Computed properties of CaZn2PI3 (Pm)

This crystal was modelled from CdZn2PBr3 (Pm; itself a constructed crystal) by replacing Cd by Ca, then replacing Br by I.

How was it computed?
r2SCAN: meta-GGA DFT (our DFT code), gave the structure
G0W0@HSE06: many-body GW (VASP), at the r2SCAN geometry

Computing times, on virtual CPUs of a shared AMD EPYC server
Method | k-points | One run
r2SCAN (our DFT code) | 4×6×3 | 73 s on 1 CPU
SCAN+rVV10 (VASP) | 4×6×3 | not given
GLLB-SC (GPAW) | 4×6×3 | not given
DD-PBE0 (our DFT code) | 2×3×2 | 53 s on 1 CPU
HSE06 (Quantum ESPRESSO) | 2×3×2 | not given
G0W0@HSE06 (VASP) | 2×4×2 | not given
evGW0@r2SCAN (VASP) | 2×2×2 | not given
One run is the wall time to compute the 7-atom cell from scratch, at fixed geometry with those k-points, plus any analysis of its bands, orbitals and charges, which differs between methods. One run of DD-PBE0 (our DFT code) leaves out the run for its permittivity.

An atom moved by 1.4 Å as the cell relaxed, so its bonds may not be those that it was built with. The G0W0@HSE06 gap is rough, as its basis and k-mesh aren't fully converged. Spin-orbit coupling is left out of the properties listed below, though the crystal holds I. The formation energy's elemental references include the I2 molecule and orthorhombic P.

Where are the atoms?
The crystal is monoclinic, Pm (No. 6), with a = 7.539 Å, b = 4.189 Å, c = 7.542 Å, β = 94.1°. Its sites are P 1a (0.607, 0, 0.910); Zn 1a (0.532, 0, 0.196), 1b (0.482, 1/2, 0.875); I 1a (0.275, 0, 0.394), 1b (0.771, 1/2, 0.363), 1b (0.112, 1/2, 0.855); Ca 1a (0.953, 0, 0.100).

What does the calculation predict?
Property | r2SCAN | G0W0@HSE06
Band gap (eV) | 2.76 | 4.08
Formation energy (eV/atom) | −1.004 | n/a
Volume per atom (Å³) | 33.94 | n/a

In r2SCAN the valence edge is mainly P p and I p; the conduction edge is mainly Zn s and Ca d. The self-consistent evGW0@r2SCAN in the program VASP gives a band gap of 4.04 eV. The machine-learned potential PET-OMAD-S+D3(BJ) disagrees on the volume per atom, giving 28.96 Å³. Local-orbital LDA in the program CP2K disagrees on the volume per atom, giving 30.44 Å³. The hybrid HSE06 in our DFT code has no result, as it relaxes the parent to another structure.

What is known of its stability?
At 0 K, r2SCAN finds no imaginary vibration at the zone centre.